Relaxed surfaces of N3Hf6Tl2Cd4 (C2/m)

Miller indices refer to the conventional cell with roughly a = 5.6 Å, b = 9.8 Å, c = 9.7 Å, beta = 90.2°. A slab's termination, or an adsorbate's site, needn't be the most stable one. Unless it was free, the lattice is the bulk crystal's, which may come from another functional.

A (101) slab with O added as an adsorbate (16 Cd, 24 Hf, 12 N, 1 O and 8 Tl atoms), relaxed in RPBE with the first 30 atoms held:
61
Lattice="9.8864 0 0 0 11.5394 0 0 0 22.9399" pbc="T T F"
Tl 0 6.982 5.965
Cd 3.335 6.927 6.18
Cd 6.552 6.927 6.18
Tl 0 10.159 6.2
Cd 3.333 10.269 6.339
Cd 6.554 10.269 6.339
Hf 1.661 1.392 6.507
Hf 4.943 1.403 6.503
Hf 8.226 1.392 6.507
N 0 2.849 6.466
N 3.292 2.856 6.47
N 6.594 2.856 6.47
Hf 4.943 4.349 6.833
Hf 1.651 4.356 6.811
Hf 8.236 4.356 6.811
Cd 1.64 8.417 8.583
Cd 8.246 8.417 8.583
Tl 4.943 8.455 8.581
Hf 0 2.682 8.841
Hf 3.281 2.681 8.867
Hf 6.605 2.681 8.867
N 1.646 4.276 9.018
N 4.943 4.261 9.034
N 8.24 4.276 9.018
Cd 1.655 11.495 9.117
Cd 8.231 11.495 9.117
Hf 0 5.825 9.206
Hf 3.285 5.84 9.2
Hf 6.601 5.84 9.2
Tl 4.943 0.044 9.277
Hf 1.654 4.121 11.249
Hf 8.235 4.132 11.239
Hf 4.946 4.158 11.234
Tl 0.005 9.937 11.178
Cd 6.594 9.998 11.297
N 0.005 5.722 11.406
N 3.292 5.706 11.418
N 6.593 5.712 11.414
Cd 3.31 10.029 11.36
Hf 1.661 7.306 11.558
Hf 4.946 7.292 11.598
Hf 8.217 7.293 11.568
Tl 0.066 1.496 11.828
Cd 6.601 1.559 11.828
Cd 3.324 1.545 11.86
Hf 3.324 5.635 13.61
Hf 6.588 5.624 13.619
Hf 9.858 5.665 13.59
N 1.648 7.055 13.9
Hf 6.595 8.577 13.947
Cd 8.116 11.25 13.915
N 4.938 7.154 13.967
N 8.239 7.165 13.961
Hf 3.17 8.632 14.01
Hf 0.106 8.651 14.01
Cd 8.25 3.064 14.24
Tl 4.916 11.385 14.187
Cd 1.671 3.168 14.348
Tl 4.978 3.019 14.5
O 1.642 9.647 14.918
Cd 0.968 0.495 14.979

A (101) slab (16 Cd, 24 Hf, 12 N and 8 Tl atoms), relaxed in RPBE with the first 30 atoms held:
60
Lattice="9.8864 0 0 0 11.5394 0 0 0 22.9399" pbc="T T F"
Tl 0 6.982 5.965
Cd 3.335 6.927 6.18
Cd 6.552 6.927 6.18
Tl 0 10.159 6.2
Cd 3.333 10.269 6.339
Cd 6.554 10.269 6.339
Hf 1.661 1.392 6.507
Hf 4.943 1.403 6.503
Hf 8.226 1.392 6.507
N 0 2.849 6.466
N 3.292 2.856 6.47
N 6.594 2.856 6.47
Hf 4.943 4.349 6.833
Hf 1.651 4.356 6.811
Hf 8.236 4.356 6.811
Cd 1.64 8.417 8.583
Cd 8.246 8.417 8.583
Tl 4.943 8.455 8.581
Hf 0 2.682 8.841
Hf 3.281 2.681 8.867
Hf 6.605 2.681 8.867
N 1.646 4.276 9.018
N 4.943 4.261 9.034
N 8.24 4.276 9.018
Cd 1.655 11.495 9.117
Cd 8.231 11.495 9.117
Hf 0 5.825 9.206
Hf 3.285 5.84 9.2
Hf 6.601 5.84 9.2
Tl 4.943 0.044 9.277
Hf 1.658 4.148 11.239
Hf 8.227 4.148 11.239
Hf 4.943 4.165 11.234
Tl 0.001 9.942 11.153
Cd 3.284 10.03 11.313
Cd 6.602 10.028 11.309
N 0 5.727 11.405
N 3.296 5.712 11.42
N 6.59 5.713 11.42
Hf 1.662 7.307 11.569
Hf 4.943 7.307 11.597
Hf 8.225 7.308 11.569
Cd 6.584 1.567 11.846
Tl 9.88 1.533 11.859
Cd 3.297 1.57 11.851
Hf 0 5.643 13.604
Hf 3.292 5.635 13.625
Hf 6.594 5.636 13.625
Hf 0 8.591 13.928
Hf 3.282 8.597 13.928
Hf 6.606 8.6 13.926
N 1.649 7.135 13.966
N 4.944 7.145 13.974
N 8.237 7.137 13.967
Cd 1.623 11.261 14.066
Cd 8.272 11.264 14.095
Cd 1.613 3.06 14.249
Tl 4.943 11.362 14.224
Cd 8.273 3.059 14.252
Tl 4.943 3.004 14.471
